Relaxed surfaces of Ti4BN2 (C2/m)

Miller indices refer to the conventional cell with roughly a = 10.1 Å, b = 3.1 Å, c = 5.3 Å, beta = 100.0°. A slab's termination, or an adsorbate's site, needn't be the most stable one. Unless it was free, the lattice is the bulk crystal's, which may come from another functional.

A (31-1) slab (4 B, 8 N and 16 Ti atoms), relaxed in RPBE:
28
Lattice="6.0911 0 0 2.9831 6.2097 0 0 0 21.4277" pbc="T T F"
B 9.061 6.188 7.248
N 2.969 3.083 7.406
N 6.025 3.104 7.398
Ti 4.56 1.65 7.495
Ti 1.387 1.661 7.572
Ti 7.604 4.503 7.584
Ti 4.436 4.56 7.59
B 4.517 1.519 9.598
Ti 3.002 3.132 9.649
Ti 6.003 3.152 9.606
N 4.477 4.627 9.635
N 7.527 4.623 9.64
Ti 9.007 6.119 9.614
Ti 6.036 6.073 9.696
Ti 4.429 4.7 11.732
Ti 1.478 1.412 11.822
Ti 4.48 1.431 11.779
B 2.964 3.045 11.83
Ti 7.548 4.654 11.814
N 5.987 6.146 11.793
N 9.029 6.15 11.787
Ti 3.045 0.003 13.837
Ti 5.968 0.061 13.844
Ti 2.921 2.914 13.933
Ti 6.095 2.902 13.856
N 1.456 1.459 14.03
N 4.512 1.481 14.022
B 7.495 4.585 14.18

A (31-1) slab with H added as an adsorbate (4 B, 1 H, 8 N and 16 Ti atoms), relaxed in RPBE with the first 14 atoms held:
29
Lattice="6.0911 0 0 2.9831 6.2097 0 0 0 21.4277" pbc="T T F"
B 9.061 6.188 5.998
N 6.025 3.104 6.148
Ti 4.56 1.65 6.245
N 2.969 3.083 6.156
Ti 1.387 1.661 6.322
Ti 7.604 4.503 6.334
Ti 4.436 4.56 6.34
B 4.517 1.519 8.348
Ti 3.002 3.132 8.399
Ti 6.003 3.152 8.356
N 4.477 4.627 8.385
N 7.527 4.623 8.39
Ti 6.036 6.073 8.446
Ti 9.007 6.119 8.364
Ti 4.476 1.427 10.529
Ti 7.55 4.65 10.55
Ti 4.43 4.686 10.476
N 5.985 6.147 10.541
N 9.026 6.147 10.537
Ti 1.475 1.412 10.563
B 2.961 3.04 10.573
Ti 3.049 0.009 12.583
Ti 5.961 0.058 12.596
Ti 6.107 2.883 12.596
H 4.46 4.689 12.609
Ti 2.913 2.91 12.674
N 1.457 1.444 12.777
N 4.512 1.488 12.774
B 7.49 4.58 12.943

A (31-1) slab with H added as an adsorbate (4 B, 1 H, 8 N and 16 Ti atoms), relaxed in RPBE with the first 14 atoms held:
29
Lattice="6.0911 0 0 2.9831 6.2097 0 0 0 21.4277" pbc="T T F"
B 9.061 6.188 5.998
N 6.025 3.104 6.148
Ti 4.56 1.65 6.245
N 2.969 3.083 6.156
Ti 1.387 1.661 6.322
Ti 7.604 4.503 6.334
Ti 4.436 4.56 6.34
B 4.517 1.519 8.348
Ti 3.002 3.132 8.399
Ti 6.003 3.152 8.356
N 4.477 4.627 8.385
N 7.527 4.623 8.39
Ti 6.036 6.073 8.446
Ti 9.007 6.119 8.364
Ti 4.473 1.428 10.52
Ti 4.436 4.695 10.484
N 5.987 6.15 10.535
N 9.025 6.154 10.536
Ti 1.475 1.413 10.555
B 2.96 3.05 10.581
Ti 7.552 4.662 10.551
Ti 3.034 0.025 12.582
Ti 5.967 0.071 12.595
Ti 6.083 2.902 12.563
Ti 2.916 2.896 12.68
N 1.442 1.448 12.752
N 4.502 1.493 12.753
B 7.48 4.588 13.021
H 2.496 4.626 13.708
